Relaxed structures from a DFT study of interstitial O near the interface of amorphous HfO2 on amorphous InGaZnO4

They can include metastable forms and reference structures, such as a clean host or a free molecule. Learned potentials proposed many of the starting structures, and made any amorphous part.

A periodic cell (Ga20Hf40In20O161Zn20), relaxed in r2SCAN:
261
Lattice="11 0 0 0 11 0 0 0 26.3517" pbc="T T T"
O 7.872 1.044 0.056
O 6.051 8.394 0.127
In 1.724 9.308 0.232
O 4.381 5.704 0.44
O 5.173 0.086 0.472
Ga 0.887 4.322 0.717
O 3.444 8.271 0.66
In 9.534 2.172 0.874
O 10.411 5.613 0.893
Zn 5.238 2.03 0.996
O 0.189 7.985 1.115
O 7.628 9.791 1.539
Zn 6.955 7.486 1.618
O 7.173 5.425 1.696
In 4.841 9.565 1.83
In 1.899 1.036 1.914
In 9.689 9.571 1.857
O 0.755 10.291 1.867
O 0.75 2.822 1.975
O 1.842 5.329 2.007
Zn 7.268 0.621 2.05
O 3.668 2.147 2.207
Ga 8.995 5.519 2.206
In 3.638 6.587 2.2
O 6.628 2.448 2.342
O 8.778 7.456 2.283
Ga 0.644 6.753 2.435
O 9.263 0.884 2.632
O 9.239 3.68 2.611
O 5.337 7.748 2.82
Zn 2.971 3.765 2.927
Zn 6.19 4.226 2.942
O 3.215 10.425 2.89
O 2.001 7.805 3.057
O 5.864 10.881 3.382
O 4.498 4.901 3.493
O 10.453 5.949 3.632
Ga 1.604 9.576 3.554
Zn 4.254 0.946 3.725
Zn 8.166 2.483 3.822
In 0.114 3.874 3.764
O 10.282 9.328 3.936
O 1.254 0.636 4.091
O 7.625 6.018 4.545
In 9.095 7.602 4.488
In 10.214 0.443 4.562
O 1.99 3.951 4.607
In 5.739 7.21 4.805
Ga 6.891 10.407 4.805
O 6.792 3.305 4.99
O 3.583 6.79 5.032
O 7.297 8.672 4.959
O 8.209 0.713 5.22
O 10.179 2.711 5.185
O 3.78 1.794 5.393
O 1.818 9.255 5.406
In 3.625 4.776 5.599
Ga 7.262 4.828 5.897
Zn 5.501 2.17 6.038
In 2.021 0.737 6.061
Ga 2.985 8.061 6.164
O 6.016 0.127 6.272
O 5.619 5.573 6.344
O 9.929 7.512 6.441
O 10.964 10.908 6.501
O 4.844 8.436 6.609
Zn 0.194 8.95 6.613
Ga 10.672 3.141 6.919
Ga 7.828 1.005 7.085
O 0.126 4.868 7.416
O 8.362 4.897 7.383
Ga 4.93 10.132 7.353
O 3.123 10.443 7.364
O 1.08 2.061 7.52
O 3.246 4.503 7.637
Ga 9.751 6.132 7.605
O 6.539 2.267 7.668
Zn 5.543 6.949 7.748
O 2.102 7.655 7.744
O 9.279 2.208 7.794
O 8.501 10.639 8.113
Zn 1.772 5.704 8.188
In 10.487 0.447 8.52
O 7.199 7.298 8.672
O 0.377 9.408 8.7
Ga 2.289 9.493 8.791
In 7.829 3.462 8.926
O 5.693 10.422 8.963
Zn 2.129 2.384 9.059
Ga 4.26 4.519 9.279
O 4.53 6.408 9.288
In 7.511 9.233 9.257
Zn 5.521 1.364 9.425
O 10.206 6.65 9.364
O 2.032 0.308 9.497
O 4.007 2.662 9.548
O 3.585 8.843 9.934
O 6.144 4.483 10.012
Ga 10.803 8.327 10.082
O 2.381 5.404 10.151
O 7.181 1.942 10.264
O 10.064 0.95 10.487
O 8.967 3.955 10.643
In 6.34 6.626 10.562
Ga 3.138 7.122 10.58
O 9.196 9.058 10.631
Ga 9.617 5.666 10.83
O 2.238 0.077 10.94
O 1.462 2.673 10.882
O 6.382 8.796 11.048
O 1.316 7.911 11.077
Ga 4.77 9.834 11.065
O 5.076 0.638 11.29
In 8.238 0.599 11.378
In 3.419 1.817 11.626
Ga 1.712 4.336 11.631
O 8.18 6.452 11.646
Zn 0.525 0.531 11.678
Zn 6.785 3.359 11.685
O 10.997 5.115 11.909
O 4.542 6.738 11.896
O 3.528 3.906 12.121
In 9.812 3.179 12.482
In 8.637 8.462 12.613
O 0.051 9.843 12.635
O 4.153 9.372 12.762
O 7.899 2.147 12.896
Ga 4.473 5.215 12.895
Ga 1.013 8.292 12.97
O 8.002 10.496 13.075
O 6.201 4.526 13.155
O 10.778 1.538 13.256
O 2.74 1.036 13.446
O 2.004 6.671 13.443
O 10.377 7.379 13.366
Zn 5.516 8.268 13.428
O 1.224 3.872 13.58
Zn 7.761 5.804 13.72
O 7.21 7.642 13.842
O 9.383 4.575 14.001
Hf 0.241 5.662 14.134
Zn 10.243 10.703 14.072
Zn 3.293 10.283 14.184
Hf 1.449 2.103 14.501
Hf 7.398 0.962 14.646
O 4.252 5.5 14.723
O 1.821 8.844 14.73
O 5.649 2.253 15.08
Hf 2.98 7.125 15.256
O 4.697 8.214 15.29
Hf 5.673 4.232 15.404
O 0.654 0.302 15.543
O 8.926 10.875 15.462
O 8.431 2.361 15.725
O 7.342 5.213 15.685
O 6.058 10.826 15.728
O 1.653 5.636 15.837
O 2.88 2.622 15.885
O 10.207 6 15.913
O 0.095 2.793 15.951
O 3.337 10.707 16.091
Hf 9.181 4.268 16.206
Hf 4.508 1.254 16.53
Hf 9.993 1.167 16.608
Hf 1.299 9.722 16.729
Hf 5.816 9.025 16.759
O 7.504 8.057 16.926
O 2.391 7.847 17.13
O 10.79 8.254 17.137
O 5.382 4.27 17.339
Hf 0.594 6.406 17.447
Hf 1.756 3.35 17.501
O 10.877 4.337 17.668
O 10.466 10.601 17.848
O 5.071 7.392 17.894
O 5.836 1.459 18.038
O 8.297 4.616 17.973
Hf 6.737 6.102 18.146
Hf 9.027 8.758 18.141
O 9.314 1.987 18.322
O 3.458 2.271 18.288
O 2.231 10.25 18.37
O 5.096 9.906 18.523
O 2.109 5.144 18.563
O 7.952 10.406 18.58
O 1.011 1.965 18.666
Hf 3.539 8.489 19.01
Hf 5.21 3.208 19.153
O 8.106 7.182 19.195
Hf 9.816 3.791 19.319
O 10.582 6.123 19.325
Hf 9.652 0.424 19.661
Hf 2.548 0.833 19.689
O 5.832 5.288 19.7
O 1.658 7.766 19.688
Hf 6.298 0.238 19.75
O 9.967 8.908 19.986
O 6.836 2.494 20.159
O 4.552 1.259 20.381
Hf 1.38 5.763 20.38
O 0.495 0.163 20.626
O 8.625 4.788 20.555
O 2.989 9.915 20.62
O 0.424 4.027 20.726
O 4.259 7.584 20.653
O 9.671 2.212 20.78
O 4.16 3.819 20.792
O 8.094 0.17 20.942
Hf 9.254 6.706 20.912
Hf 0.789 9.114 21.039
O 2.263 1.987 21.387
O 5.974 9.91 21.444
Hf 4.675 5.709 21.586
Hf 7.531 3.523 21.732
O 0.162 7.02 21.756
Hf 0.373 2.234 21.874
O 7.885 7.823 21.86
O 2.549 5.924 21.99
Hf 4.12 2.319 22.319
O 6.513 5.189 22.287
Hf 4.175 9.212 22.253
Hf 7.884 9.771 22.402
O 2.073 8.681 22.606
O 10.055 9.541 22.574
O 4.022 0.211 22.84
O 6.155 2.405 22.873
O 8.963 5.657 22.872
O 5.085 7.371 23.089
O 4.149 4.276 23.211
O 8.7 2.901 23.267
O 0.603 0.807 23.452
O 0.401 3.392 23.519
Hf 1.531 6.953 23.453
Hf 7.247 6.71 23.561
O 8.504 0.115 24.012
O 7.243 8.749 24.127
O 3.254 2.103 24.294
Hf 9.685 4.421 24.348
Hf 10.388 10.414 24.37
O 3.961 9.254 24.506
O 6.112 0.296 24.569
Hf 7.301 1.986 24.579
O 0.094 6.019 24.603
O 2.953 6.331 24.708
Hf 4.116 0.229 24.869
O 5.892 5.826 24.889
O 0.604 8.627 24.882
Hf 1.197 2.056 24.999
Hf 4.004 4.343 25.174
O 8.485 6.33 25.276
Hf 4.583 7.413 25.315
O 8.243 3.591 25.63
O 5.57 3.056 25.721
Hf 7.26 10.015 25.796
O 10.786 0.806 25.92
O 10.749 3.351 25.918
Hf 10.146 7.277 25.86
O 9.29 9.253 25.902
O 2.269 3.674 26.008
O 2.375 0.373 26.121
Zn 6.848 4.815 26.251

A periodic cell (Ga20Hf40In20O161Zn20), relaxed in r2SCAN:
261
Lattice="11 0 0 0 11 0 0 0 26.3517" pbc="T T T"
O 7.868 1.046 0.051
O 6.054 8.398 0.11
In 1.728 9.316 0.224
O 4.38 5.71 0.442
O 5.184 0.085 0.458
Ga 0.884 4.343 0.714
O 3.439 8.267 0.671
In 9.527 2.176 0.876
O 10.397 5.613 0.901
Zn 5.245 2.026 0.987
O 0.209 7.977 1.113
O 7.633 9.783 1.533
Zn 6.984 7.508 1.601
O 7.187 5.434 1.694
In 4.847 9.568 1.816
O 0.754 10.302 1.843
In 1.893 1.049 1.898
In 9.702 9.574 1.853
O 0.766 2.848 1.98
O 1.85 5.362 1.994
Zn 7.276 0.606 2.059
O 3.67 2.159 2.187
Ga 9.001 5.524 2.238
In 3.646 6.6 2.217
O 6.633 2.431 2.346
O 8.794 7.466 2.307
Ga 0.652 6.771 2.457
O 9.267 0.87 2.635
O 9.236 3.675 2.632
O 5.365 7.754 2.792
O 3.212 10.452 2.828
Zn 2.96 3.773 2.904
Zn 6.194 4.213 2.897
O 1.988 7.825 3.119
O 5.857 10.868 3.387
O 4.514 4.879 3.472
O 10.467 5.943 3.646
Ga 1.624 9.615 3.559
Zn 4.246 0.948 3.702
Zn 8.165 2.462 3.835
In 0.115 3.859 3.778
O 10.341 9.308 3.919
O 1.24 0.637 4.082
O 7.672 6.006 4.538
In 9.138 7.617 4.52
In 10.212 0.393 4.581
O 2 3.994 4.593
In 5.795 7.199 4.765
Ga 6.861 10.394 4.823
O 3.676 6.813 4.947
O 6.794 3.28 5.019
O 7.308 8.667 4.981
O 8.194 0.691 5.215
O 10.197 2.655 5.18
O 3.762 1.755 5.382
O 2.071 9.434 5.413
In 3.651 4.804 5.564
Ga 7.277 4.819 5.886
In 2.045 0.632 6.065
Zn 5.459 2.168 6.051
Ga 3.01 8.02 6.115
O 5.996 0.106 6.304
O 5.646 5.597 6.329
O 9.928 7.543 6.481
O 10.987 10.754 6.488
O 4.789 8.458 6.68
Zn 0.412 8.816 6.764
Ga 10.656 3.082 6.919
Ga 7.771 0.992 7.07
O 0.088 4.794 7.415
O 8.352 4.91 7.387
O 1.835 7.458 7.398
Ga 4.909 10.135 7.433
O 1.03 1.957 7.562
O 3.275 4.501 7.595
Ga 9.773 6.119 7.586
O 3.166 10.684 7.642
O 6.498 2.258 7.689
Zn 5.59 6.97 7.726
O 9.223 2.187 7.755
Zn 1.746 5.643 8.108
O 8.49 10.61 8.056
In 10.435 0.415 8.422
O 7.223 7.281 8.69
In 7.825 3.483 8.917
O 0.629 9.565 8.859
Zn 2.149 2.368 9.044
O 5.771 10.399 9.007
In 7.587 9.207 9.247
Ga 2.414 10.053 9.242
Ga 4.239 4.579 9.262
O 4.529 6.475 9.258
O 10.273 6.682 9.335
Zn 5.55 1.376 9.405
O 4.029 2.726 9.53
O 6.137 4.513 10.006
O 3.63 8.934 10.03
O 2.268 0.615 10.12
O 2.388 5.449 10.093
Ga 10.918 8.347 10.069
O 7.204 1.978 10.272
O 10.096 0.913 10.391
Ga 3.159 7.164 10.548
O 9.02 3.976 10.602
In 6.339 6.623 10.564
O 9.29 9.03 10.607
Ga 9.64 5.701 10.787
O 1.394 2.823 10.86
O 1.374 7.882 11.111
O 6.521 8.8 11.089
Ga 4.933 9.846 11.122
O 5.109 0.671 11.266
In 8.314 0.657 11.364
Zn 0.729 0.956 11.398
In 3.478 1.907 11.53
Ga 1.711 4.452 11.639
O 8.183 6.429 11.629
Zn 6.764 3.368 11.689
O 10.989 5.194 11.925
O 4.553 6.785 11.882
O 3.513 3.999 12.072
In 9.812 3.252 12.489
In 8.558 8.42 12.536
O 1.426 10.473 12.518
O 0.112 9.778 12.676
O 4.279 9.468 12.815
O 7.895 2.157 12.902
Ga 4.467 5.267 12.896
Ga 1.068 8.179 12.991
O 8.157 10.499 13.038
O 10.775 1.569 13.157
O 6.186 4.537 13.151
O 2.947 1.318 13.424
O 2.036 6.585 13.446
O 10.367 7.401 13.37
O 1.163 3.879 13.588
Zn 5.516 8.304 13.556
Zn 7.743 5.798 13.747
O 7.208 7.631 13.857
O 9.362 4.598 14.02
Zn 3.094 10.386 13.999
Zn 10.143 10.828 13.954
Hf 0.215 5.67 14.165
Hf 1.448 2.094 14.464
Hf 7.364 0.996 14.662
O 4.252 5.501 14.729
O 1.806 8.76 14.731
O 5.628 2.258 15.099
Hf 2.983 7.11 15.296
Hf 5.659 4.234 15.42
O 4.704 8.18 15.364
O 0.606 0.296 15.457
O 8.882 10.902 15.452
O 8.391 2.38 15.729
O 7.327 5.213 15.704
O 6.026 10.817 15.717
O 2.84 2.63 15.888
O 0.072 2.796 15.933
O 1.635 5.632 15.861
O 10.186 6.008 15.937
O 3.236 10.741 15.969
Hf 9.17 4.269 16.231
Hf 4.455 1.232 16.5
Hf 9.976 1.167 16.586
Hf 1.302 9.741 16.684
Hf 5.841 9.027 16.79
O 7.512 8.028 16.928
O 2.392 7.849 17.148
O 10.794 8.261 17.134
O 5.357 4.293 17.349
Hf 1.733 3.356 17.496
Hf 0.585 6.418 17.468
O 10.859 4.337 17.676
O 10.476 10.612 17.813
O 5.085 7.403 17.934
O 5.8 1.457 18.015
O 8.284 4.604 17.992
Hf 9.03 8.747 18.135
Hf 6.733 6.101 18.162
O 9.299 1.978 18.309
O 3.433 2.271 18.277
O 2.246 10.27 18.325
O 5.071 9.922 18.508
O 7.934 10.39 18.544
O 2.097 5.146 18.573
O 0.988 1.974 18.668
Hf 3.525 8.493 19.009
Hf 5.186 3.2 19.141
O 8.111 7.179 19.206
Hf 9.809 3.769 19.325
O 10.572 6.132 19.334
Hf 9.66 0.406 19.642
Hf 6.289 0.25 19.732
Hf 2.533 0.834 19.677
O 5.833 5.281 19.715
O 1.644 7.767 19.686
O 9.967 8.96 19.969
O 6.82 2.483 20.142
O 4.538 1.26 20.37
Hf 1.37 5.762 20.388
O 0.504 0.165 20.615
O 8.628 4.77 20.572
O 2.973 9.915 20.606
O 0.409 4.029 20.734
O 4.245 7.588 20.659
O 9.676 2.187 20.77
O 4.151 3.82 20.79
O 8.089 0.163 20.91
Hf 9.246 6.688 20.926
Hf 0.784 9.118 21.041
O 2.255 1.993 21.379
O 5.966 9.918 21.433
Hf 4.667 5.711 21.589
Hf 7.494 3.521 21.723
O 0.153 7.029 21.758
Hf 0.367 2.226 21.872
O 7.881 7.829 21.853
O 2.54 5.926 21.995
Hf 4.169 9.212 22.248
Hf 4.104 2.321 22.315
O 6.509 5.196 22.292
Hf 7.88 9.779 22.386
O 2.072 8.684 22.604
O 10.056 9.55 22.566
O 4.011 0.211 22.834
O 6.138 2.399 22.866
O 8.963 5.681 22.883
O 5.083 7.381 23.091
O 4.145 4.281 23.211
O 8.677 2.918 23.253
O 0.603 0.807 23.45
O 0.385 3.389 23.518
Hf 1.524 6.96 23.459
Hf 7.242 6.725 23.563
O 8.505 0.123 24.002
O 7.251 8.76 24.117
O 3.248 2.109 24.288
Hf 9.682 4.419 24.343
Hf 10.384 10.417 24.366
O 3.95 9.257 24.512
O 6.111 0.297 24.555
Hf 7.291 1.991 24.576
O 0.089 6.017 24.608
O 2.948 6.335 24.707
Hf 4.113 0.234 24.86
O 5.885 5.83 24.886
O 0.602 8.626 24.879
Hf 1.193 2.062 24.999
Hf 4.008 4.346 25.177
O 8.472 6.339 25.288
Hf 4.575 7.413 25.321
O 8.244 3.59 25.627
O 5.571 3.052 25.711
Hf 7.26 10.022 25.787
O 10.779 0.814 25.914
O 10.747 3.357 25.923
Hf 10.146 7.273 25.869
O 9.293 9.254 25.901
O 2.265 3.683 26.005
O 2.372 0.383 26.107
Zn 6.878 4.848 26.239

A periodic cell (Ga20Hf40In20O161Zn20), relaxed in r2SCAN:
261
Lattice="11 0 0 0 11 0 0 0 26.3517" pbc="T T T"
O 7.885 1.056 0.062
O 6.046 8.401 0.112
In 1.729 9.325 0.237
O 4.372 5.701 0.434
O 5.199 0.085 0.461
Ga 0.847 4.352 0.718
O 3.432 8.267 0.669
O 10.348 5.587 0.846
In 9.545 2.149 0.903
Zn 5.243 2.02 1.008
O 0.21 7.951 1.138
O 7.617 9.774 1.539
Zn 6.959 7.479 1.584
O 7.161 5.412 1.694
In 4.852 9.561 1.816
In 1.881 1.042 1.911
In 9.692 9.56 1.858
O 0.753 10.283 1.854
O 0.748 2.842 1.974
O 1.818 5.376 1.995
Zn 7.277 0.594 2.079
O 3.66 2.152 2.199
Ga 8.985 5.495 2.195
In 3.624 6.593 2.186
O 8.762 7.436 2.297
O 6.636 2.413 2.357
Ga 0.65 6.79 2.512
O 9.284 0.817 2.614
O 9.214 3.65 2.618
O 5.336 7.727 2.781
O 3.216 10.446 2.823
Zn 2.947 3.782 2.87
Zn 6.193 4.185 2.924
O 2.001 7.827 3.159
O 5.829 10.852 3.371
O 4.508 4.878 3.467
O 10.439 5.92 3.627
Ga 1.651 9.624 3.578
Zn 4.228 0.943 3.725
In 0.084 3.842 3.774
Zn 8.158 2.433 3.867
O 10.305 9.254 3.923
O 1.239 0.589 4.089
In 9.069 7.578 4.502
In 10.185 0.345 4.56
O 1.976 3.953 4.555
O 7.632 5.929 4.565
In 5.748 7.079 4.721
Ga 6.794 10.325 4.816
O 6.749 3.211 5.032
O 3.643 6.742 4.998
O 7.224 8.59 4.97
O 10.125 2.589 5.111
O 8.136 0.628 5.16
O 3.719 1.748 5.406
O 2.092 9.418 5.455
In 3.612 4.714 5.567
Ga 7.237 4.731 5.922
In 2.026 0.586 6.108
Zn 5.43 2.107 6.091
Ga 2.987 7.964 6.149
O 5.908 0.063 6.27
O 5.59 5.489 6.334
O 9.902 7.482 6.442
O 10.966 10.746 6.439
O 4.723 8.456 6.718
Zn 0.366 8.8 6.668
Ga 10.593 2.986 6.855
Ga 7.727 0.902 7.024
O 0.101 4.708 7.195
O 8.345 4.78 7.39
O 1.776 7.39 7.388
O 0.986 1.907 7.541
Ga 9.758 5.989 7.461
Ga 4.847 10.126 7.483
O 3.177 4.314 7.601
Zn 5.642 6.969 7.634
O 9.184 2.101 7.704
O 6.5 2.167 7.723
O 8.513 10.47 7.847
O 3.142 10.788 7.826
Zn 1.683 5.584 8.066
In 10.373 0.351 8.402
O 7.255 7.203 8.612
Zn 2.195 2.747 8.739
O 0.641 9.539 8.698
O 5.875 10.368 8.94
In 7.853 3.311 8.994
O 4.571 6.344 9.086
In 7.614 9.154 9.129
Ga 4.349 4.47 9.219
O 10.416 6.428 9.185
Zn 5.538 1.296 9.432
Ga 2.372 9.986 9.359
O 4.02 2.633 9.462
Ga 10.947 8.16 9.711
O 3.735 8.85 9.914
O 6.189 4.446 9.968
O 2.401 5.414 9.986
O 9.791 0.883 10.301
Ga 3.292 7.065 10.333
O 9.342 8.732 10.294
O 7.113 1.898 10.44
In 6.42 6.562 10.498
O 1.44 2.772 10.597
O 9.16 3.86 10.551
Ga 9.73 5.587 10.711
O 1.944 0.051 10.75
O 1.439 7.92 10.805
O 6.603 8.759 11.018
O 4.818 0.524 11.098
Ga 4.957 9.713 11.145
In 3.192 1.737 11.388
Zn 0.249 0.456 11.451
Ga 1.762 4.359 11.476
In 8.166 0.489 11.624
O 8.276 6.326 11.559
O 4.594 6.666 11.683
Zn 6.721 3.269 11.769
O 0.121 5.19 11.854
O 3.526 3.93 12.008
In 8.787 8.352 12.35
O 9.781 10.197 12.44
In 9.865 3.188 12.482
Ga 1.217 8.068 12.6
Ga 4.458 5.249 12.822
O 4.329 9.313 12.849
O 8.042 2.167 12.98
O 10.995 1.559 13.09
O 6.193 4.531 13.122
O 10.591 7.441 13.184
O 6.978 10.706 13.196
O 2.901 1.248 13.389
O 2.207 6.738 13.428
O 1.284 3.932 13.576
Zn 7.784 5.835 13.643
Zn 5.988 8.873 13.695
O 1.525 9.55 13.697
O 7.469 7.725 13.765
O 9.489 4.657 13.945
Zn 3.471 10.509 14.036
Hf 0.351 5.71 14.102
Zn 10.433 10.737 14.092
Hf 1.524 2.164 14.464
Hf 7.273 1.013 14.709
O 4.32 5.564 14.679
O 1.676 8.8 14.963
O 5.592 2.312 15.146
Hf 3.133 7.189 15.267
O 8.909 0.001 15.352
Hf 5.711 4.294 15.402
O 4.829 8.313 15.368
O 0.633 0.357 15.526
O 7.391 5.27 15.576
O 8.417 2.503 15.762
O 1.753 5.73 15.817
O 10.3 6.098 15.84
O 2.885 2.695 15.915
O 0.108 2.842 15.91
O 6.011 10.894 15.902
O 3.265 10.813 15.979
Hf 9.208 4.37 16.146
Hf 4.461 1.302 16.583
Hf 9.939 1.269 16.553
Hf 1.261 9.853 16.828
Hf 5.873 9.089 16.906
O 7.521 8.03 16.981
O 2.408 7.949 17.12
O 10.796 8.327 17.201
O 5.452 4.393 17.349
Hf 0.635 6.488 17.409
Hf 1.758 3.421 17.506
O 10.892 4.421 17.629
O 10.471 10.703 17.816
O 8.327 4.733 17.923
O 5.067 7.469 17.965
O 5.829 1.541 18.087
Hf 6.757 6.165 18.188
Hf 9.036 8.791 18.192
O 9.305 2.037 18.317
O 3.462 2.358 18.319
O 2.295 10.385 18.386
O 2.117 5.225 18.556
O 5.072 9.992 18.606
O 7.911 10.427 18.552
O 1.011 2.078 18.714
Hf 3.53 8.568 19.055
Hf 5.228 3.292 19.169
Hf 9.83 3.834 19.278
O 10.586 6.214 19.306
O 8.112 7.253 19.27
Hf 9.674 0.475 19.659
Hf 2.554 0.931 19.747
O 5.825 5.367 19.73
O 1.651 7.86 19.706
Hf 6.304 0.324 19.781
O 9.985 9.088 19.984
O 6.834 2.566 20.2
O 4.55 1.322 20.424
Hf 1.372 5.841 20.367
O 8.604 4.812 20.494
O 0.514 0.254 20.639
O 0.397 4.115 20.728
O 4.252 7.66 20.69
O 2.967 9.99 20.664
O 9.675 2.273 20.768
O 4.164 3.876 20.802
O 8.11 0.213 20.933
Hf 9.261 6.684 20.933
Hf 0.785 9.201 21.088
O 2.261 2.082 21.438
O 5.992 9.962 21.481
Hf 4.671 5.761 21.6
Hf 7.577 3.583 21.769
O 0.15 7.072 21.761
Hf 0.358 2.312 21.894
O 7.946 7.848 21.896
O 2.542 5.971 21.982
Hf 4.136 2.383 22.341
O 6.511 5.233 22.29
Hf 4.177 9.266 22.279
Hf 7.9 9.804 22.401
O 2.079 8.719 22.635
O 10.099 9.589 22.579
O 8.94 5.593 22.843
O 4.019 0.267 22.861
O 6.18 2.468 22.898
O 5.089 7.409 23.107
O 4.15 4.327 23.218
O 8.753 2.886 23.278
O 0.59 0.858 23.458
O 0.424 3.449 23.542
Hf 1.526 6.982 23.454
Hf 7.246 6.738 23.573
O 8.518 0.131 24.017
O 7.248 8.786 24.123
O 3.273 2.166 24.326
Hf 9.683 4.442 24.377
Hf 10.399 10.441 24.39
O 3.972 9.292 24.521
O 6.124 0.328 24.564
Hf 7.33 1.999 24.58
O 0.087 6.045 24.596
O 2.942 6.354 24.709
Hf 4.128 0.27 24.883
O 5.894 5.855 24.896
O 0.605 8.647 24.899
Hf 1.201 2.079 25.009
Hf 3.98 4.348 25.183
O 8.495 6.372 25.237
Hf 4.575 7.425 25.309
O 8.213 3.628 25.611
O 5.553 3.078 25.752
Hf 7.255 10.034 25.797
O 10.81 0.804 25.938
O 10.726 3.33 25.925
Hf 10.152 7.292 25.872
O 9.295 9.267 25.917
O 2.237 3.714 26.02
O 2.385 0.4 26.119
Zn 6.788 4.794 26.262
